Relaxed structures from a DFT study of interstitial H at the Σ5 (310)[001] symmetric tilt grain boundary in CsCl-type IrAl

They can include metastable forms and reference structures, such as a clean host or a free molecule. Learned potentials proposed many of the starting structures, and made any amorphous part.

A periodic cell (Al78HIr78), relaxed in r2SCAN with the first 24 atoms held:
157
Lattice="8.9808 0 0 0 9.4666 0 0 0 25.6128" pbc="T T T"
Al 1.497 4.186 0
Al 4.49 4.186 0
Al 7.484 4.186 0
Ir 0 9.082 0
Ir 2.994 9.082 0
Ir 5.987 9.082 0
Al 1.497 1.358 1.299
Al 4.49 1.358 1.299
Al 7.484 1.358 1.299
Ir 0 6.044 1.29
Ir 2.994 6.044 1.29
Ir 5.987 6.044 1.29
Al 1.497 7.976 1.957
Al 4.49 7.976 1.957
Al 7.484 7.976 1.957
Al 1.497 7.976 23.656
Al 4.49 7.976 23.656
Al 7.484 7.976 23.656
Al 1.497 1.358 24.313
Al 4.49 1.358 24.313
Al 7.484 1.358 24.313
Ir 0 6.044 24.323
Ir 2.994 6.044 24.323
Ir 5.987 6.044 24.323
Ir 0.001 3.261 2.09
Ir 2.995 3.261 2.09
Ir 5.989 3.261 2.089
Ir 0 0.393 3.081
Ir 2.994 0.393 3.079
Ir 5.988 0.392 3.079
Al 1.497 5.178 3.082
Al 4.491 5.178 3.082
Al 7.484 5.178 3.082
Al 1.498 2.359 3.993
Al 4.491 2.359 3.992
Al 7.485 2.359 3.993
Ir 0 7.089 4.048
Ir 2.994 7.089 4.047
Ir 5.988 7.089 4.046
Ir 0 4.242 4.988
Ir 2.994 4.242 4.988
Ir 5.988 4.242 4.987
Al 1.497 8.955 4.982
Al 4.491 8.954 4.981
Al 7.484 8.955 4.982
Ir 0 1.408 5.9
Ir 2.994 1.406 5.896
Ir 5.988 1.406 5.896
Al 1.497 6.157 5.911
Al 4.491 6.158 5.909
Al 7.484 6.157 5.911
Al 1.498 3.305 6.882
Al 4.491 3.305 6.879
Al 7.484 3.305 6.882
Ir 0.001 8.056 6.901
Ir 2.994 8.053 6.898
Ir 5.988 8.053 6.898
Al 1.497 0.506 7.816
Al 4.491 0.503 7.813
Al 7.485 0.506 7.816
Ir 0.001 5.222 7.801
Ir 2.996 5.219 7.803
Ir 5.986 5.22 7.803
Ir 0.001 2.376 8.746
Ir 2.998 2.371 8.745
Ir 5.985 2.371 8.745
Al 1.497 7.102 8.806
Al 4.491 7.097 8.806
Al 7.484 7.102 8.806
Al 1.513 4.295 9.7
Al 4.491 4.282 9.718
Al 7.47 4.295 9.7
Ir 0.001 9.077 9.725
Ir 2.998 9.063 9.714
Ir 5.985 9.064 9.714
Ir 0 6.204 10.704
Ir 2.997 6.2 10.712
Ir 5.984 6.199 10.712
Al 1.524 1.473 10.819
Al 7.459 1.473 10.818
Al 4.492 1.483 10.856
Ir 0.001 3.411 11.455
Ir 2.991 3.413 11.506
Ir 5.992 3.413 11.506
Al 1.507 8.087 11.501
Al 4.492 8.102 11.505
Al 7.476 8.087 11.501
Ir 0.003 0.283 12.796
Ir 2.994 0.371 12.802
Ir 5.993 0.371 12.801
H 0.003 2.234 12.827
Al 1.479 5.239 12.807
Al 7.506 5.239 12.807
Al 4.493 5.252 12.807
Ir 2.991 3.423 14.11
Ir 5.992 3.424 14.11
Al 1.506 8.097 14.114
Al 4.492 8.111 14.109
Al 7.478 8.097 14.114
Ir 0.001 3.428 14.161
Al 1.524 1.481 14.79
Al 4.492 1.489 14.751
Al 7.46 1.481 14.79
Ir 0.001 6.216 14.913
Ir 2.997 6.21 14.902
Ir 5.985 6.21 14.902
Al 1.514 4.306 15.917
Al 4.491 4.291 15.898
Al 7.469 4.306 15.917
Ir 0.001 9.09 15.887
Ir 2.998 9.074 15.899
Ir 5.985 9.074 15.899
Al 1.498 7.111 16.807
Al 4.491 7.104 16.807
Al 7.485 7.111 16.807
Ir 0.001 2.385 16.867
Ir 2.998 2.379 16.869
Ir 5.985 2.379 16.869
Al 1.497 0.513 17.797
Al 4.492 0.51 17.801
Al 7.486 0.513 17.797
Ir 0.001 5.229 17.814
Ir 2.997 5.227 17.812
Ir 5.986 5.227 17.812
Al 1.498 3.311 18.731
Al 4.491 3.311 18.734
Al 7.484 3.311 18.731
Ir 0.001 8.062 18.712
Ir 2.994 8.059 18.716
Ir 5.988 8.059 18.716
Ir 0.001 1.413 19.713
Ir 2.994 1.411 19.717
Ir 5.988 1.411 19.717
Al 1.498 6.162 19.703
Al 4.491 6.162 19.705
Al 7.485 6.162 19.703
Ir 0 4.245 20.626
Ir 2.993 4.245 20.626
Ir 5.988 4.245 20.626
Al 1.497 8.959 20.63
Al 4.491 8.958 20.631
Al 7.484 8.959 20.631
Al 1.497 2.362 21.62
Al 4.491 2.362 21.621
Al 7.485 2.362 21.62
Ir 0 7.092 21.566
Ir 2.993 7.092 21.567
Ir 5.988 7.092 21.567
Ir 0 0.394 22.531
Ir 2.993 0.393 22.533
Ir 5.987 0.393 22.534
Al 1.497 5.179 22.531
Al 4.491 5.179 22.53
Al 7.484 5.179 22.531
Ir 0.001 3.261 23.523
Ir 2.994 3.261 23.524
Ir 5.988 3.261 23.524

A periodic cell (Al78HIr78), relaxed in r2SCAN with the first 24 atoms held:
157
Lattice="8.9808 0 0 0 9.4666 0 0 0 25.6128" pbc="T T T"
Al 1.497 4.186 0
Al 4.49 4.186 0
Al 7.484 4.186 0
Ir 0 9.082 0
Ir 2.994 9.082 0
Ir 5.987 9.082 0
Al 1.497 1.358 1.299
Al 4.49 1.358 1.299
Al 7.484 1.358 1.299
Ir 0 6.044 1.29
Ir 2.994 6.044 1.29
Ir 5.987 6.044 1.29
Al 1.497 7.976 1.957
Al 4.49 7.976 1.957
Al 7.484 7.976 1.957
Al 1.497 7.976 23.656
Al 4.49 7.976 23.656
Al 7.484 7.976 23.656
Al 1.497 1.358 24.313
Al 4.49 1.358 24.313
Al 7.484 1.358 24.313
Ir 0 6.044 24.323
Ir 2.994 6.044 24.323
Ir 5.987 6.044 24.323
Ir 0.002 3.26 2.09
Ir 2.995 3.26 2.09
Ir 5.989 3.261 2.089
Ir 0 0.391 3.079
Ir 2.994 0.391 3.079
Ir 5.987 0.392 3.079
Al 1.497 5.177 3.083
Al 4.49 5.177 3.083
Al 7.485 5.177 3.083
Al 1.498 2.358 3.993
Al 4.491 2.357 3.993
Al 7.485 2.357 3.993
Ir 0 7.086 4.047
Ir 2.994 7.086 4.047
Ir 5.987 7.086 4.047
Ir 0 4.239 4.99
Ir 2.994 4.239 4.99
Ir 5.988 4.239 4.991
Al 1.497 8.951 4.981
Al 4.491 8.952 4.981
Al 7.485 8.952 4.981
Ir 0 1.404 5.896
Ir 2.994 1.404 5.896
Ir 5.987 1.404 5.897
Al 1.497 6.153 5.913
Al 4.491 6.153 5.914
Al 7.484 6.153 5.914
Al 1.497 3.301 6.883
Al 4.491 3.301 6.884
Al 7.484 3.301 6.884
Ir 0 8.048 6.897
Ir 2.995 8.048 6.896
Ir 5.988 8.049 6.898
Al 1.498 0.5 7.811
Al 4.491 0.501 7.813
Al 7.484 0.501 7.813
Ir 0 5.215 7.81
Ir 2.995 5.215 7.809
Ir 5.988 5.215 7.812
Ir 0.001 2.366 8.746
Ir 2.994 2.366 8.745
Ir 5.988 2.368 8.75
Al 1.497 7.095 8.806
Al 4.492 7.095 8.808
Al 7.483 7.095 8.808
Al 1.497 4.283 9.714
Al 4.489 4.28 9.72
Al 7.486 4.28 9.719
Ir 0 9.058 9.709
Ir 2.995 9.058 9.709
Ir 5.988 9.063 9.713
Ir -0.001 6.199 10.72
Ir 2.993 6.198 10.72
Ir 5.986 6.202 10.721
Al 1.498 1.466 10.82
Al 4.495 1.477 10.835
Al 7.482 1.477 10.836
Ir 0.01 3.392 11.5
Ir 2.985 3.392 11.5
Ir 5.988 3.409 11.508
Al 1.498 8.111 11.504
Al 4.485 8.114 11.503
Al 7.492 8.113 11.503
Ir 0.009 0.41 12.785
Ir 2.992 0.409 12.784
Ir 5.991 0.371 12.804
Al 4.431 5.18 12.773
Al 7.547 5.181 12.774
Al 1.499 5.259 12.804
H 5.984 6.612 13.336
Ir 0.008 3.418 14.107
Ir 2.987 3.418 14.108
Ir 5.988 3.426 14.111
Al 1.498 8.136 14.11
Al 4.448 8.167 14.124
Al 7.529 8.167 14.123
Al 1.498 1.485 14.765
Al 4.491 1.495 14.764
Al 7.486 1.495 14.764
Ir 2.995 6.223 14.892
Ir 5.987 6.228 14.906
Ir 8.979 6.223 14.892
Al 1.497 4.299 15.897
Al 4.482 4.293 15.895
Al 7.493 4.293 15.895
Ir 0.009 9.087 15.918
Ir 2.986 9.087 15.918
Ir 5.988 9.084 15.9
Al 1.497 7.113 16.809
Al 4.477 7.123 16.816
Al 7.499 7.123 16.816
Ir 0.002 2.385 16.864
Ir 2.993 2.385 16.865
Ir 5.988 2.386 16.861
Al 1.498 0.522 17.814
Al 4.492 0.519 17.804
Al 7.484 0.519 17.804
Ir 0.003 5.232 17.803
Ir 2.992 5.232 17.804
Ir 5.988 5.245 17.776
Al 1.497 3.315 18.729
Al 4.492 3.318 18.724
Al 7.484 3.318 18.724
Ir 0.002 8.063 18.725
Ir 2.993 8.063 18.725
Ir 5.988 8.065 18.718
Ir -0.001 1.417 19.718
Ir 2.995 1.417 19.718
Ir 5.988 1.418 19.714
Al 1.497 6.164 19.703
Al 4.491 6.165 19.697
Al 7.484 6.165 19.697
Ir -0.001 4.249 20.621
Ir 2.994 4.249 20.621
Ir 5.987 4.253 20.609
Al 1.497 8.963 20.637
Al 4.49 8.962 20.633
Al 7.484 8.962 20.634
Al 1.497 2.366 21.621
Al 4.491 2.366 21.619
Al 7.484 2.366 21.619
Ir -0.001 7.093 21.568
Ir 2.994 7.093 21.568
Ir 5.987 7.094 21.564
Ir -0.001 0.396 22.534
Ir 2.994 0.396 22.533
Ir 5.987 0.396 22.532
Al 1.497 5.181 22.53
Al 4.49 5.182 22.528
Al 7.484 5.182 22.528
Ir 2.996 3.262 23.522
Ir 5.987 3.264 23.516
Ir 8.98 3.262 23.522

A periodic cell (Al78HIr78), relaxed in r2SCAN with the first 24 atoms held:
157
Lattice="8.9808 0 0 0 9.4666 0 0 0 25.6128" pbc="T T T"
Al 1.497 4.186 0
Al 4.49 4.186 0
Al 7.484 4.186 0
Ir 0 9.082 0
Ir 2.994 9.082 0
Ir 5.987 9.082 0
Al 1.497 1.358 1.299
Al 4.49 1.358 1.299
Al 7.484 1.358 1.299
Ir 0 6.044 1.29
Ir 2.994 6.044 1.29
Ir 5.987 6.044 1.29
Al 1.497 7.976 1.957
Al 4.49 7.976 1.957
Al 7.484 7.976 1.957
Al 1.497 7.976 23.656
Al 4.49 7.976 23.656
Al 7.484 7.976 23.656
Al 1.497 1.358 24.313
Al 4.49 1.358 24.313
Al 7.484 1.358 24.313
Ir 0 6.044 24.323
Ir 2.994 6.044 24.323
Ir 5.987 6.044 24.323
Ir 0.002 3.26 2.091
Ir 2.995 3.26 2.091
Ir 5.989 3.26 2.09
Ir 0 0.391 3.081
Ir 2.994 0.391 3.081
Ir 5.987 0.39 3.079
Al 1.497 5.176 3.081
Al 4.49 5.175 3.082
Al 7.484 5.176 3.081
Al 1.497 2.356 3.993
Al 4.491 2.356 3.993
Al 7.485 2.356 3.993
Ir 0.001 7.086 4.046
Ir 2.994 7.086 4.046
Ir 5.987 7.086 4.046
Ir 0.001 4.238 4.99
Ir 2.993 4.238 4.99
Ir 5.987 4.238 4.988
Al 1.497 8.95 4.981
Al 4.49 8.95 4.981
Al 7.484 8.95 4.981
Ir 0.001 1.402 5.9
Ir 2.993 1.402 5.9
Ir 5.987 1.401 5.896
Al 1.497 6.152 5.911
Al 4.49 6.152 5.909
Al 7.485 6.152 5.909
Al 1.497 3.298 6.884
Al 4.491 3.299 6.88
Al 7.485 3.299 6.88
Ir 0.001 8.046 6.897
Ir 2.994 8.046 6.897
Ir 5.988 8.046 6.896
Al 1.497 0.497 7.813
Al 4.492 0.497 7.812
Al 7.484 0.497 7.812
Ir 0 5.213 7.808
Ir 2.994 5.213 7.808
Ir 5.988 5.214 7.8
Ir 5.988 2.364 8.744
Ir 2.996 2.366 8.751
Ir 8.979 2.366 8.751
Al 1.497 7.09 8.809
Al 4.49 7.09 8.806
Al 7.484 7.09 8.806
Al 1.497 4.28 9.711
Al 4.501 4.291 9.701
Al 7.474 4.291 9.701
Ir 2.997 9.053 9.711
Ir 5.988 9.055 9.712
Ir 8.979 9.053 9.711
Ir 0.003 6.189 10.727
Ir 2.987 6.188 10.727
Ir 5.986 6.2 10.716
Al 1.498 1.44 10.81
Al 4.508 1.459 10.836
Al 7.468 1.459 10.836
Ir 3.016 3.373 11.503
Ir 5.988 3.409 11.499
Ir 8.96 3.373 11.503
Al 1.498 8.109 11.508
Al 4.491 8.099 11.508
Al 7.485 8.099 11.508
H 1.497 3.274 12.403
Ir -0.001 0.38 12.795
Ir 3.001 0.38 12.796
Ir 5.991 0.375 12.802
Al 4.492 5.254 12.813
Al 7.488 5.254 12.813
Al 1.499 5.38 12.844
Ir 3.004 3.436 14.132
Ir 5.989 3.433 14.104
Ir 8.973 3.436 14.132
Al 1.499 8.139 14.117
Al 4.491 8.124 14.114
Al 7.487 8.124 14.114
Al 1.498 1.491 14.769
Al 4.497 1.494 14.76
Al 7.481 1.494 14.76
Ir 0.004 6.23 14.908
Ir 2.993 6.23 14.909
Ir 5.989 6.223 14.901
Al 1.498 4.31 15.911
Al 4.5 4.308 15.906
Al 7.478 4.308 15.906
Ir 0 9.089 15.902
Ir 2.997 9.089 15.902
Ir 5.989 9.086 15.9
Al 1.498 7.121 16.813
Al 4.494 7.119 16.811
Al 7.483 7.119 16.811
Ir 0.001 2.392 16.864
Ir 2.995 2.392 16.865
Ir 5.989 2.388 16.862
Al 1.498 0.522 17.799
Al 4.492 0.522 17.799
Al 7.485 0.522 17.799
Ir 0 5.237 17.81
Ir 2.997 5.237 17.81
Ir 5.989 5.236 17.811
Al 1.498 3.318 18.729
Al 4.492 3.317 18.729
Al 7.485 3.317 18.729
Ir 0.001 8.067 18.719
Ir 2.995 8.067 18.719
Ir 5.988 8.067 18.718
Ir 0.001 1.418 19.715
Ir 2.994 1.418 19.715
Ir 5.988 1.418 19.716
Al 1.498 6.167 19.702
Al 4.491 6.167 19.703
Al 7.485 6.167 19.703
Ir 0 4.25 20.623
Ir 2.994 4.25 20.623
Ir 5.987 4.249 20.624
Al 1.497 8.964 20.632
Al 4.491 8.964 20.632
Al 7.485 8.964 20.632
Al 1.497 2.366 21.62
Al 4.491 2.366 21.62
Al 7.485 2.366 21.62
Ir 0.001 7.095 21.568
Ir 2.994 7.095 21.568
Ir 5.987 7.095 21.567
Ir 0 0.396 22.533
Ir 2.994 0.396 22.532
Ir 5.987 0.396 22.533
Al 1.497 5.181 22.53
Al 4.491 5.181 22.53
Al 7.484 5.181 22.53
Ir 0.001 3.262 23.523
Ir 2.994 3.262 23.523
Ir 5.988 3.262 23.524

A periodic cell (Al78HIr78), relaxed in r2SCAN with the first 24 atoms held:
157
Lattice="8.9808 0 0 0 9.4666 0 0 0 25.6128" pbc="T T T"
Al 1.497 4.186 0
Al 4.49 4.186 0
Al 7.484 4.186 0
Ir 0 9.082 0
Ir 2.994 9.082 0
Ir 5.987 9.082 0
Al 1.497 1.358 1.299
Al 4.49 1.358 1.299
Al 7.484 1.358 1.299
Ir 0 6.044 1.29
Ir 2.994 6.044 1.29
Ir 5.987 6.044 1.29
Al 1.497 7.976 1.957
Al 4.49 7.976 1.957
Al 7.484 7.976 1.957
Al 1.497 7.976 23.656
Al 4.49 7.976 23.656
Al 7.484 7.976 23.656
Al 1.497 1.358 24.313
Al 4.49 1.358 24.313
Al 7.484 1.358 24.313
Ir 0 6.044 24.323
Ir 2.994 6.044 24.323
Ir 5.987 6.044 24.323
Ir 0.002 3.261 2.088
Ir 2.995 3.261 2.088
Ir 5.989 3.261 2.088
Ir 0 0.393 3.078
Ir 2.994 0.393 3.078
Ir 5.987 0.393 3.078
Al 1.497 5.178 3.08
Al 4.49 5.178 3.08
Al 7.484 5.178 3.079
Al 1.497 2.36 3.99
Al 4.491 2.36 3.989
Al 7.485 2.36 3.989
Ir 0 7.089 4.043
Ir 2.994 7.089 4.044
Ir 5.987 7.089 4.044
Ir 0 4.244 4.986
Ir 2.994 4.244 4.986
Ir 5.988 4.244 4.984
Al 1.497 8.955 4.977
Al 4.491 8.954 4.978
Al 7.484 8.954 4.977
Ir -0.001 1.409 5.894
Ir 2.994 1.409 5.894
Ir 5.987 1.408 5.893
Al 1.497 6.157 5.91
Al 4.49 6.157 5.91
Al 7.485 6.157 5.909
Al 1.497 3.31 6.875
Al 4.495 3.311 6.872
Al 7.481 3.311 6.872
Ir 0.001 8.052 6.891
Ir 2.994 8.052 6.891
Ir 5.988 8.052 6.891
Al 1.497 0.503 7.803
Al 4.493 0.505 7.806
Al 7.483 0.505 7.806
Ir 0 5.221 7.807
Ir 2.994 5.221 7.807
Ir 5.988 5.221 7.805
Ir 3 2.379 8.734
Ir 5.988 2.378 8.741
Ir 8.976 2.379 8.734
Al 1.497 7.102 8.803
Al 4.49 7.101 8.801
Al 7.485 7.101 8.801
Al 1.497 4.296 9.72
Al 4.493 4.291 9.717
Al 7.483 4.291 9.717
Ir 0 9.069 9.708
Ir 2.995 9.069 9.708
Ir 5.988 9.069 9.705
Al 1.497 1.518 10.711
Ir 2.994 6.209 10.719
Ir 5.986 6.205 10.71
Ir 8.978 6.209 10.719
Al 4.504 1.49 10.818
Al 7.472 1.49 10.818
Ir 2.999 3.41 11.505
Ir 5.988 3.419 11.512
Ir 8.976 3.41 11.505
Al 1.497 8.114 11.498
Al 4.497 8.114 11.499
Al 7.479 8.114 11.498
Ir 5.991 0.381 12.804
Ir 3.022 0.46 12.804
Ir 8.961 0.461 12.803
H 1.501 1.329 12.807
Al 1.498 5.257 12.807
Al 4.49 5.268 12.807
Al 7.488 5.268 12.807
Ir 3 3.416 14.11
Ir 5.988 3.425 14.104
Ir 8.977 3.416 14.11
Al 1.497 8.118 14.117
Al 4.497 8.118 14.116
Al 7.479 8.118 14.116
Al 4.505 1.493 14.792
Al 7.473 1.493 14.792
Al 1.498 1.522 14.902
Ir 2.995 6.215 14.896
Ir 5.987 6.211 14.905
Ir 8.979 6.215 14.896
Al 1.497 4.301 15.896
Al 4.493 4.296 15.899
Al 7.483 4.296 15.899
Ir 0 9.075 15.906
Ir 2.995 9.075 15.906
Ir 5.988 9.075 15.909
Al 1.497 7.106 16.811
Al 4.49 7.104 16.813
Al 7.485 7.104 16.813
Ir 3 2.384 16.879
Ir 5.988 2.382 16.872
Ir 8.976 2.384 16.879
Al 1.498 0.507 17.811
Al 4.493 0.508 17.808
Al 7.483 0.508 17.808
Ir 0.001 5.224 17.808
Ir 2.995 5.224 17.808
Ir 5.988 5.225 17.81
Al 1.497 3.313 18.739
Al 4.495 3.314 18.741
Al 7.481 3.314 18.741
Ir 0.001 8.055 18.723
Ir 2.994 8.055 18.723
Ir 5.988 8.055 18.723
Ir -0.001 1.411 19.72
Ir 2.995 1.411 19.72
Ir 5.987 1.41 19.721
Al 1.497 6.158 19.704
Al 4.49 6.159 19.704
Al 7.485 6.159 19.704
Ir 0 4.245 20.628
Ir 2.994 4.245 20.628
Ir 5.987 4.245 20.629
Al 1.497 8.956 20.635
Al 4.49 8.956 20.635
Al 7.484 8.956 20.635
Al 1.497 2.361 21.623
Al 4.491 2.361 21.624
Al 7.484 2.361 21.624
Ir 0 7.089 21.57
Ir 2.993 7.089 21.57
Ir 5.987 7.09 21.569
Ir 0 0.393 22.534
Ir 2.994 0.393 22.534
Ir 5.987 0.392 22.535
Al 1.497 5.179 22.533
Al 4.49 5.179 22.533
Al 7.484 5.179 22.533
Ir 0.001 3.26 23.525
Ir 2.994 3.26 23.525
Ir 5.988 3.26 23.525

A periodic cell (Al78HIr78), relaxed in r2SCAN with the first 24 atoms held:
157
Lattice="8.9808 0 0 0 9.4666 0 0 0 25.6128" pbc="T T T"
Al 1.497 4.186 0
Al 4.49 4.186 0
Al 7.484 4.186 0
Ir 0 9.082 0
Ir 2.994 9.082 0
Ir 5.987 9.082 0
Al 1.497 1.358 1.299
Al 4.49 1.358 1.299
Al 7.484 1.358 1.299
Ir 0 6.044 1.29
Ir 2.994 6.044 1.29
Ir 5.987 6.044 1.29
Al 1.497 7.976 1.957
Al 4.49 7.976 1.957
Al 7.484 7.976 1.957
Al 1.497 7.976 23.656
Al 4.49 7.976 23.656
Al 7.484 7.976 23.656
Al 1.497 1.358 24.313
Al 4.49 1.358 24.313
Al 7.484 1.358 24.313
Ir 0 6.044 24.323
Ir 2.994 6.044 24.323
Ir 5.987 6.044 24.323
Ir 0.001 3.262 2.088
Ir 2.995 3.262 2.088
Ir 5.989 3.262 2.088
Ir 0 0.394 3.077
Ir 2.994 0.394 3.077
Ir 5.988 0.394 3.077
Al 1.497 5.179 3.081
Al 4.491 5.179 3.082
Al 7.484 5.179 3.081
Al 1.497 2.362 3.99
Al 4.491 2.362 3.99
Al 7.485 2.362 3.99
Ir 0 7.089 4.042
Ir 2.994 7.089 4.042
Ir 5.988 7.089 4.042
Ir 0 4.244 4.988
Ir 2.994 4.244 4.988
Ir 5.988 4.244 4.988
Al 1.497 8.956 4.976
Al 4.491 8.956 4.976
Al 7.485 8.956 4.976
Ir 0 1.411 5.893
Ir 2.993 1.411 5.891
Ir 5.989 1.411 5.891
Al 1.497 6.157 5.91
Al 4.491 6.158 5.91
Al 7.485 6.158 5.91
Al 1.497 3.309 6.882
Al 4.491 3.311 6.88
Al 7.485 3.309 6.882
Ir 0.001 8.052 6.886
Ir 2.993 8.054 6.884
Ir 5.989 8.054 6.884
Al 1.494 0.509 7.804
Al 4.491 0.515 7.793
Al 7.488 0.509 7.805
Ir 0.001 5.223 7.81
Ir 2.992 5.222 7.806
Ir 5.99 5.222 7.806
Ir 0.001 2.378 8.747
Ir 2.994 2.379 8.744
Ir 5.989 2.379 8.744
Al 1.494 7.105 8.8
Al 4.491 7.102 8.791
Al 7.487 7.105 8.8
Al 1.493 4.296 9.724
Al 4.491 4.283 9.713
Al 7.489 4.296 9.724
Ir 0.001 9.073 9.707
Ir 3.004 9.074 9.681
Ir 5.978 9.075 9.682
Ir 0 6.232 10.733
Ir 3.003 6.205 10.703
Ir 5.977 6.205 10.703
Al 1.51 1.495 10.819
Al 4.492 1.492 10.833
Al 7.474 1.495 10.819
Ir 0.001 3.415 11.513
Ir 2.996 3.421 11.513
Ir 5.987 3.421 11.513
Al 1.569 8.126 11.47
Al 4.492 8.13 11.498
Al 7.414 8.126 11.47
Ir 2.992 0.416 12.806
Ir 5.996 0.416 12.805
Ir 0.004 0.476 12.807
Al 1.498 5.273 12.807
Al 4.493 5.279 12.807
Al 7.486 5.273 12.808
H 0.002 8.323 12.803
Ir 0.001 3.419 14.102
Ir 2.997 3.426 14.102
Ir 5.987 3.426 14.103
Al 1.569 8.13 14.145
Al 4.492 8.133 14.117
Al 7.415 8.129 14.145
Al 1.51 1.498 14.793
Al 4.492 1.494 14.778
Al 7.474 1.498 14.793
Ir 0.001 6.237 14.882
Ir 3.004 6.21 14.912
Ir 5.978 6.21 14.912
Al 1.494 4.3 15.892
Al 4.491 4.287 15.902
Al 7.49 4.3 15.892
Ir 0.001 9.078 15.907
Ir 3.005 9.079 15.932
Ir 5.979 9.079 15.932
Al 1.494 7.108 16.814
Al 4.491 7.105 16.823
Al 7.488 7.108 16.813
Ir 0.001 2.381 16.867
Ir 2.994 2.382 16.87
Ir 5.989 2.382 16.87
Al 1.494 0.512 17.81
Al 4.491 0.518 17.822
Al 7.488 0.512 17.81
Ir 0.001 5.226 17.804
Ir 2.993 5.225 17.808
Ir 5.991 5.225 17.808
Al 1.497 3.312 18.732
Al 4.491 3.313 18.734
Al 7.485 3.312 18.732
Ir 0.001 8.054 18.728
Ir 2.993 8.056 18.73
Ir 5.989 8.056 18.73
Ir 0.001 1.412 19.72
Ir 2.993 1.413 19.723
Ir 5.989 1.413 19.723
Al 1.497 6.159 19.704
Al 4.491 6.159 19.704
Al 7.485 6.159 19.704
Ir 0 4.245 20.625
Ir 2.993 4.245 20.626
Ir 5.988 4.245 20.626
Al 1.497 8.957 20.637
Al 4.491 8.957 20.637
Al 7.485 8.957 20.637
Al 1.497 2.364 21.623
Al 4.491 2.364 21.623
Al 7.485 2.363 21.624
Ir 0 7.09 21.571
Ir 2.993 7.09 21.571
Ir 5.988 7.09 21.571
Ir 0 0.393 22.535
Ir 2.994 0.393 22.535
Ir 5.987 0.393 22.536
Al 1.497 5.179 22.532
Al 4.491 5.179 22.531
Al 7.484 5.179 22.532
Ir 0.001 3.261 23.525
Ir 2.994 3.261 23.525
Ir 5.988 3.261 23.525
